Relaxed structures: Pnma Na2S5(110) on I-42d CuInS2(110)

2 cells of Na2S5(110) on 4 of CuInS2(110), with [001] along [001]; the film is strained by −3.3% and −4.4% in the plane and +3.7% along its normal. The learned potential PET-MAD placed the film on the substrate, for up to three pairs of terminations. DFT then relaxed up to 6 Å on each side of the interface, with the rest of the substrate held and the rest of the film rigid, and the same atoms of each slab alone.

The interface (48 Cu, 48 In, 48 Na and 216 S atoms), relaxed in r2SCAN+rVV10:
360
Lattice="-9.0945 6.3681 0 -8.9181 -12.7362 0 0 0 57.6" pbc="T T F"
S -7.872 -8.967 6.536
S -10.19 -2.599 6.536
S -3.413 -2.599 6.536
S -5.731 3.769 6.536
S -9.993 -11.894 6.66
S -12.311 -5.525 6.66
S -5.534 -5.525 6.66
S -7.852 0.843 6.66
Cu -9.772 -9.752 7.336
In -14.345 -6.739 7.268
In -7.569 -6.739 7.268
Cu -12.09 -3.384 7.336
Cu -5.313 -3.384 7.336
In -9.886 -0.371 7.268
In -3.109 -0.371 7.268
Cu -7.631 2.984 7.336
Cu -13.637 -9.424 8.518
Cu -6.86 -9.424 8.518
Cu -9.178 -3.056 8.518
Cu -2.401 -3.056 8.518
S -11.353 -8.82 8.605
S -13.671 -2.452 8.605
S -6.894 -2.452 8.605
S -9.212 3.916 8.605
In -17.945 -6.338 8.685
In -11.169 -6.338 8.685
In -13.486 0.03 8.685
In -6.71 0.03 8.685
S -15.683 -5.392 8.825
S -8.906 -5.392 8.825
S -11.224 0.976 8.825
S -4.447 0.976 8.825
S -14.557 -8.673 10.511
S -7.78 -8.673 10.511
S -10.098 -2.304 10.511
S -3.321 -2.304 10.511
In -10.101 -9.557 10.62
Cu -14.606 -6.369 10.62
Cu -7.829 -6.369 10.62
In -12.419 -3.189 10.62
In -5.642 -3.189 10.62
Cu -10.147 -0.001 10.62
Cu -3.37 -0.001 10.62
In -7.96 3.179 10.62
S -12.422 -5.664 10.745
S -5.645 -5.664 10.745
S -7.963 0.704 10.745
S -1.186 0.704 10.745
S -15.826 -5.665 12.457
S -9.049 -5.665 12.457
S -11.367 0.704 12.457
S -4.59 0.704 12.457
In -6.689 -9.552 12.569
Cu -11.236 -6.368 12.569
Cu -4.459 -6.368 12.569
In -9.006 -3.184 12.569
In -2.229 -3.184 12.569
Cu -6.777 0 12.569
Cu 0 0 12.569
In -4.547 3.184 12.569
S -11.149 -8.664 12.682
S -13.467 -2.296 12.682
S -6.69 -2.296 12.682
S -9.008 4.072 12.682
S -9.99 -11.848 14.4
S -12.308 -5.48 14.4
S -5.531 -5.48 14.4
S -7.849 0.888 14.4
Cu -10.077 -9.552 14.513
In -14.624 -6.368 14.513
In -7.847 -6.368 14.513
Cu -12.395 -3.184 14.513
Cu -5.618 -3.184 14.513
In -10.165 0 14.513
In -3.388 0 14.513
Cu -7.936 3.184 14.513
S -7.89 -8.849 14.626
S -10.208 -2.481 14.626
S -3.431 -2.481 14.626
S -5.749 3.888 14.626
S -11.279 -8.849 16.344
S -13.596 -2.481 16.344
S -6.819 -2.481 16.344
S -9.137 3.888 16.344
Cu -6.689 -9.552 16.456
In -11.236 -6.368 16.456
In -4.459 -6.368 16.456
Cu -9.006 -3.184 16.456
Cu -2.23 -3.184 16.456
In -6.777 0 16.456
In 0 0 16.456
Cu -4.547 3.184 16.456
S -15.696 -5.48 16.569
S -8.919 -5.48 16.569
S -11.237 0.888 16.569
S -4.461 0.888 16.569
S -14.537 -8.664 18.287
S -7.761 -8.664 18.287
S -10.078 -2.296 18.287
S -3.302 -2.296 18.287
In -10.077 -9.552 18.4
Cu -14.624 -6.368 18.4
Cu -7.847 -6.368 18.4
In -12.395 -3.184 18.4
In -5.618 -3.184 18.4
Cu -10.165 0 18.4
Cu -3.388 0 18.4
In -7.936 3.184 18.4
S -12.437 -5.665 18.513
S -5.661 -5.665 18.513
S -7.978 0.704 18.513
S -1.202 0.704 18.513
S -15.826 -5.665 20.231
S -9.049 -5.665 20.231
S -11.367 0.704 20.231
S -4.59 0.704 20.231
In -6.689 -9.552 20.344
Cu -11.236 -6.368 20.344
Cu -4.459 -6.368 20.344
In -9.006 -3.184 20.344
In -2.23 -3.184 20.344
Cu -6.777 0 20.344
Cu 0 0 20.344
In -4.547 3.184 20.344
S -11.149 -8.664 20.456
S -13.467 -2.296 20.456
S -6.69 -2.296 20.456
S -9.008 4.072 20.456
S -9.99 -11.848 22.174
S -12.308 -5.48 22.174
S -5.531 -5.48 22.174
S -7.849 0.888 22.174
Cu -10.077 -9.552 22.287
In -14.624 -6.368 22.287
In -7.847 -6.368 22.287
Cu -12.395 -3.184 22.287
Cu -5.618 -3.184 22.287
In -10.165 0 22.287
In -3.388 0 22.287
Cu -7.936 3.184 22.287
S -7.89 -8.849 22.4
S -10.208 -2.481 22.4
S -3.431 -2.481 22.4
S -5.749 3.888 22.4
S -11.266 -8.825 24.122
S -13.622 -2.527 24.123
S -6.834 -2.462 24.058
S -9.1 3.9 24.134
In -8.914 -12.715 24.243
Cu -9.017 -3.225 24.229
In -13.521 -0.065 24.178
Cu -6.722 -9.557 24.254
Cu -13.458 -9.542 24.253
In -11.353 -6.343 24.3
Cu -2.216 -3.105 24.256
In -6.779 0.019 24.253
S -11.25 0.955 24.268
S -15.683 -5.487 24.373
S -8.988 -5.535 24.36
S -4.445 0.88 24.379
S -10.29 -2.204 25.897
In -5.393 -3.193 25.982
Cu -10.022 0.072 26.012
S -14.508 -8.568 26.067
S -7.718 -8.618 26.114
S -5.841 -5.633 26.078
S -3.174 -2.187 26.143
In -10.027 -9.453 26.2
In -7.864 3.225 26.191
In -12.554 -3.161 26.301
S -1.196 0.776 26.288
Cu -8.054 -6.337 26.412
Cu -14.75 -6.236 26.366
S -12.492 -5.627 26.392
Cu -3.445 0.153 26.363
S -7.895 0.742 26.362
In -8.749 -3.748 26.956
Cu -13.478 -0.278 27.35
Cu -17.633 -6.485 27.587
In -4.22 2.851 27.624
S -6.876 -2.364 27.731
S -11.446 0.542 27.709
In -11.042 2.901 27.945
Cu -6.555 -0.076 28.081
In -6.835 -9.678 28.203
S -11.157 -8.609 28.222
Cu -11.361 -6.261 28.308
S -15.72 -5.71 28.336
S -8.901 4.085 28.274
S -9.113 -5.669 28.36
S -13.626 -2.259 28.378
S -4.434 0.605 28.359
S -9.104 -0.099 29.615
S -4.616 -3.064 29.68
Na -8.144 -3.01 29.971
Na -12.613 0.301 30.016
S -12.607 -5.724 30.132
S -8.266 -8.941 30.202
S -7.175 -0.313 30.346
S -2.658 -3.241 30.419
S -6.093 -5.884 30.933
S -10.669 -2.729 30.988
Na -0.915 -1.119 31.138
S -5.808 -3.819 31.158
S -10.343 -0.669 31.166
Na -8.896 -6.254 31.253
Na -13.382 -3.168 31.28
Na -6.106 1.898 31.462
S -7.075 -9.586 31.759
S -11.622 -6.427 31.789
S -11.908 -8.516 31.986
S -16.377 -5.287 32.072
S -4.819 -6.806 32.281
S -9.369 -3.64 32.322
S -9.049 1.857 32.825
S -6.251 4.216 32.824
Na -7.489 -1.525 32.944
S -4.492 -1.3 32.891
S -1.605 0.865 32.904
Na -12.006 1.664 32.991
S -13.26 -8.786 33.531
S -8.614 -11.889 33.645
Na -9.617 -9.244 33.603
Na -14.002 -6.072 33.634
S -9.945 3.57 33.552
S -5.451 0.341 33.696
S -8.25 -6.906 34.106
S -12.787 -3.662 34.135
S -4.441 -2.755 34.341
S -8.988 0.446 34.331
S -6.284 -3.731 34.399
S -10.817 -0.543 34.407
Na -5.613 -6.403 35.002
Na -10.146 -3.222 35.02
Na -3.402 1.616 34.998
Na -7.948 4.805 35.008
S -9.333 -5.878 35.531
S -13.89 -2.667 35.567
S -7.478 -2.704 35.72
S -12.025 0.48 35.72
S -11.208 -6.739 35.773
S -15.755 -3.555 35.773
S -10.238 -9.893 36.338
S -14.785 -6.708 36.338
S -2.486 -0.79 36.28
Na -6.226 -0.334 36.322
S -7.033 2.394 36.28
Na -10.773 2.85 36.322
S -5.174 2.209 37.135
S -9.721 5.393 37.135
S -11.025 -8.216 37.222
Na -8.217 -7.996 37.158
S -15.572 -5.032 37.222
Na -12.765 -4.812 37.158
S -6.417 -6.034 37.744
S -10.965 -2.85 37.744
S -3.896 -1.157 37.745
S -8.443 2.028 37.745
S -4.117 -3.211 37.838
S -8.664 -0.027 37.838
Na -9.068 -11.35 38.478
Na -13.615 -8.166 38.478
Na -6.878 -3.397 38.469
Na -11.425 -0.213 38.469
S -5.083 -6.765 39.123
S -9.63 -3.581 39.123
S -9.848 -5.638 39.236
S -2.787 -3.947 39.22
S -14.395 -2.454 39.236
S -7.334 -0.763 39.22
S -2.735 1.427 39.729
S -7.282 4.611 39.729
S -8.579 -8.986 39.824
S -13.127 -5.802 39.824
Na -5.545 1.21 39.807
Na -10.092 4.394 39.807
S -12.433 -9.627 40.608
S -16.98 -6.443 40.608
Na -7.513 -6.45 40.638
Na -12.06 -3.266 40.638
S -6.728 -9.182 40.689
S -11.275 -5.998 40.689
S -6.289 -4.065 41.22
S -10.836 -0.881 41.22
S -2.56 -0.038 41.186
S -7.108 3.146 41.186
S -4.385 -0.985 41.325
S -8.932 2.199 41.325
Na -10.367 -8.382 41.956
Na -14.915 -5.198 41.956
Na -3.64 -3.611 41.954
Na -8.187 -0.427 41.954
S -7.433 -3.053 42.599
S -11.98 0.131 42.599
S -9.273 -3.975 42.724
S -13.82 -0.791 42.724
S -5.542 0.06 42.671
S -10.09 3.244 42.671
S -9.469 -10.762 43.231
S -14.016 -7.578 43.231
S -8.303 -7.129 43.289
S -12.85 -3.945 43.289
Na -4.29 2.43 43.273
Na -8.838 5.614 43.273
S -12.157 -7.764 44.086
Na -6.282 -5.232 44.109
S -16.704 -4.58 44.086
Na -10.829 -2.048 44.109
S -9.09 -5.452 44.173
S -13.637 -2.268 44.173
S -10.879 -11.129 44.696
S -15.426 -7.945 44.696
S -4.482 -3.27 44.695
S -9.029 -0.086 44.695
S -2.182 -0.447 44.789
S -6.729 2.737 44.789
Na -7.159 -8.598 45.386
Na -11.707 -5.414 45.386
Na -4.945 -0.652 45.412
Na -9.492 2.532 45.412
S -3.152 -3.989 46.089
S -7.699 -0.805 46.089
S -5.304 2.002 46.074
S -9.851 5.186 46.074
S -7.917 -2.87 46.193
S -12.464 0.314 46.193
S -9.713 -8.508 46.725
S -14.26 -5.324 46.725
S -6.639 -6.267 46.754
S -11.187 -3.083 46.754
Na -12.545 -8.685 46.853
Na -17.092 -5.501 46.853
S -10.55 -6.814 47.508
S -15.098 -3.63 47.508
S -4.799 -6.492 47.634
Na -5.615 -3.74 47.606
S -9.346 -3.308 47.634
Na -10.163 -0.556 47.606
S -9.601 -9.955 48.211
S -14.148 -6.771 48.211
S -11.435 -10.962 48.282
S -15.983 -7.778 48.282
S -4.443 -1.302 48.298
S -8.991 1.882 48.298
Na -1.698 -0.888 48.627
Na -6.245 2.296 48.627
Na -8.435 -5.869 48.821
Na -12.982 -2.685 48.821
S -12.643 -10.079 49.644
S -17.19 -6.894 49.644
S -7.478 -1.332 49.698
S -5.626 -0.326 49.684
S -12.025 1.852 49.698
S -10.173 2.858 49.684
S -6.557 -4.522 50.272
S -11.104 -1.338 50.272
Na -4.666 -2.657 50.807
Na -9.213 0.527 50.807
S -7.476 -2.879 51.1
S -12.023 0.305 51.1

The strained slab of Pnma Na2S5(110) alone (48 Na and 120 S atoms), relaxed in r2SCAN+rVV10:
168
Lattice="-9.0945 6.3681 0 -8.9181 -12.7362 0 0 0 35.84" pbc="T T F"
S -4.372 -3.208 7.018
S -8.919 -0.024 7.019
Na -12.686 0.416 7.249
Na -8.138 -2.769 7.252
S -2.506 -3.521 7.838
S -7.054 -0.337 7.842
S -6.134 -5.8 8.423
S -5.812 -3.719 8.415
S -10.681 -2.616 8.423
S -10.361 -0.535 8.414
S -8.209 -8.583 8.467
S -12.756 -5.399 8.466
Na -1.822 -1.281 9.292
Na -6.368 1.903 9.294
Na -8.815 -6.142 9.523
Na -13.362 -2.958 9.523
S -4.783 -6.587 9.783
S -9.331 -3.403 9.784
S -7.04 -9.428 9.908
S -11.865 -8.314 9.911
S -11.588 -6.244 9.908
S -16.411 -5.13 9.912
Na -7.448 -1.47 10.489
S -4.566 -1.311 10.502
Na -11.994 1.715 10.485
S -9.113 1.873 10.502
S -1.706 1.048 10.577
S -6.253 4.233 10.576
Na -9.546 -9.171 11.286
Na -14.092 -5.987 11.287
S -8.738 -11.917 11.366
S -13.286 -8.733 11.365
S -5.436 0.335 11.381
S -9.984 3.52 11.38
S -4.496 -2.811 11.918
S -9.044 0.375 11.918
S -6.366 -3.719 11.996
S -10.913 -0.534 11.995
S -8.201 -6.874 12.097
S -12.748 -3.689 12.096
Na -5.576 -6.343 12.694
Na -10.124 -3.159 12.694
Na -3.406 1.634 12.716
Na -7.954 4.818 12.716
S -9.405 -5.795 13.384
S -7.494 -2.742 13.418
S -13.953 -2.611 13.384
S -12.041 0.442 13.418
S -11.224 -6.778 13.47
S -15.771 -3.594 13.47
S -10.254 -9.931 14.035
S -14.802 -6.747 14.035
S -2.502 -0.829 13.977
Na -6.242 -0.373 14.019
S -7.049 2.355 13.977
Na -10.789 2.811 14.019
S -5.19 2.17 14.832
S -9.737 5.354 14.832
S -11.041 -8.255 14.919
Na -8.233 -8.035 14.855
S -15.588 -5.071 14.919
Na -12.781 -4.851 14.855
S -6.434 -6.072 15.441
S -10.981 -2.888 15.441
S -3.912 -1.195 15.442
S -8.459 1.989 15.442
S -4.133 -3.25 15.535
S -8.68 -0.066 15.535
Na -9.084 -11.388 16.176
Na -13.631 -8.204 16.176
Na -6.894 -3.436 16.167
Na -11.441 -0.252 16.167
S -5.099 -6.803 16.82
S -9.646 -3.619 16.82
S -9.864 -5.677 16.933
S -2.803 -3.986 16.917
S -14.412 -2.493 16.933
S -7.351 -0.802 16.917
S -2.751 1.388 17.426
S -7.299 4.572 17.426
S -8.596 -9.025 17.521
S -13.143 -5.84 17.521
Na -5.561 1.171 17.504
Na -10.108 4.356 17.504
S -12.449 -9.666 18.306
S -16.996 -6.482 18.306
Na -7.529 -6.488 18.335
Na -12.076 -3.304 18.335
S -6.744 -9.221 18.386
S -11.292 -6.037 18.386
S -6.305 -4.104 18.917
S -10.852 -0.92 18.917
S -2.577 -0.077 18.883
S -7.124 3.107 18.883
S -4.401 -1.024 19.022
S -8.949 2.16 19.022
Na -10.383 -8.421 19.653
Na -14.931 -5.237 19.653
Na -3.656 -3.65 19.651
Na -8.203 -0.466 19.651
S -7.449 -3.092 20.297
S -11.996 0.092 20.297
S -9.289 -4.014 20.421
S -13.836 -0.83 20.421
S -5.559 0.022 20.369
S -10.106 3.206 20.369
S -9.485 -10.801 20.928
S -14.032 -7.617 20.928
S -8.319 -7.167 20.986
S -12.866 -3.983 20.986
Na -4.307 2.391 20.97
Na -8.854 5.575 20.97
S -12.173 -7.802 21.783
Na -6.298 -5.271 21.806
S -16.72 -4.618 21.783
Na -10.845 -2.087 21.806
S -9.106 -5.491 21.87
S -13.653 -2.307 21.87
S -10.895 -11.167 22.393
S -15.442 -7.983 22.393
S -4.498 -3.309 22.392
S -9.045 -0.124 22.392
S -2.198 -0.486 22.486
S -6.745 2.698 22.486
Na -7.176 -8.636 23.083
Na -11.723 -5.452 23.083
Na -4.961 -0.69 23.109
Na -9.508 2.494 23.109
S -3.168 -4.028 23.786
S -7.715 -0.843 23.786
S -5.32 1.963 23.772
S -9.867 5.147 23.772
S -7.933 -2.909 23.89
S -12.481 0.275 23.89
S -9.729 -8.547 24.422
S -14.277 -5.363 24.422
S -6.656 -6.305 24.451
S -11.203 -3.121 24.451
Na -12.561 -8.724 24.55
Na -17.108 -5.54 24.55
S -10.567 -6.852 25.206
S -15.114 -3.668 25.206
S -4.815 -6.531 25.331
Na -5.632 -3.779 25.303
S -9.362 -3.347 25.331
Na -10.179 -0.595 25.303
S -9.617 -9.993 25.908
S -14.164 -6.809 25.908
S -4.459 -1.341 25.996
S -2.533 1.735 25.979
S -9.007 1.843 25.996
S -7.081 4.919 25.979
Na -1.714 -0.927 26.325
Na -6.261 2.257 26.325
Na -8.451 -5.908 26.518
Na -12.998 -2.724 26.518
S -3.741 2.619 27.341
S -8.289 5.803 27.341
S -7.494 -1.371 27.395
S -5.642 -0.364 27.381
S -12.041 1.813 27.395
S -10.19 2.82 27.381
S -6.573 -4.561 27.969
S -11.12 -1.377 27.969
Na -4.682 -2.696 28.504
Na -9.229 0.489 28.504
S -7.492 -2.918 28.797
S -12.039 0.266 28.797
